Relaxed structures: Ga2AlAsTe3

In Ga2AlAsTe3, a fraction x of the Te atoms was replaced by S. Every composition used one cell of 7 atoms with 3 of these sites, and the atoms and the lattice relaxed.

Ga2AlAsTe3 (Cm), relaxed in PBEsol (GPAW):
{"group": "Cm", "cell": {"a": 13.637, "b": 4.103, "c": 7.125, "beta": 99.26}, "sites": [["Al", "2a", 0.4981, 0, 0.5298], ["As", "2a", 0.0677, 0, 0.7017], ["Ga", "2a", 0.0002, 0, 0.0032], ["Ga", "2a", 0.2537, 0, 0.7594], ["Te", "2a", 0.0811, 0.5, 0.2111], ["Te", "2a", 0.3068, 0.5, 0.9942], ["Te", "2a", 0.3087, 0, 0.4334]]}

Ga2AlAsTe2S (Cm), relaxed in PBEsol (GPAW):
{"group": "Cm", "cell": {"a": 13.178, "b": 4.07, "c": 7.006, "beta": 99.32}, "sites": [["Al", "2a", 0.4842, 0, 0.5293], ["As", "2a", 0.0645, 0, 0.6937], ["Ga", "2a", 0.0067, 0, 0.0084], ["Ga", "2a", 0.2562, 0, 0.7396], ["S", "2a", 0.3148, 0, 0.4544], ["Te", "2a", 0.0836, 0.5, 0.2256], ["Te", "2a", 0.3064, 0.5, 0.9817]]}

Ga2AlAsTeS2 (Cm), relaxed in PBEsol (GPAW):
{"group": "Cm", "cell": {"a": 13.179, "b": 3.843, "c": 6.709, "beta": 101.31}, "sites": [["Al", "2a", 0.0007, 0.5, 0.4886], ["As", "2a", 0.4268, 0.5, 0.2848], ["Ga", "2a", 0.0026, 0, 0.9795], ["Ga", "2a", 0.2352, 0.5, 0.2248], ["S", "2a", 0.1819, 0, 0.0185], ["S", "2a", 0.4382, 0, 0.789], ["Te", "2a", 0.1982, 0.5, 0.5819]]}

Ga2AlAsS3 (Cm), relaxed in PBEsol (GPAW):
{"group": "Cm", "cell": {"a": 12.731, "b": 3.782, "c": 6.599, "beta": 99.31}, "sites": [["Al", "2a", 0.0115, 0.5, 0.4888], ["As", "2a", 0.4281, 0.5, 0.2948], ["Ga", "2a", 0.0018, 0, 0.9795], ["Ga", "2a", 0.233, 0.5, 0.2407], ["S", "2a", 0.1858, 0, 0.0254], ["S", "2a", 0.1861, 0.5, 0.5524], ["S", "2a", 0.4372, 0, 0.7857]]}
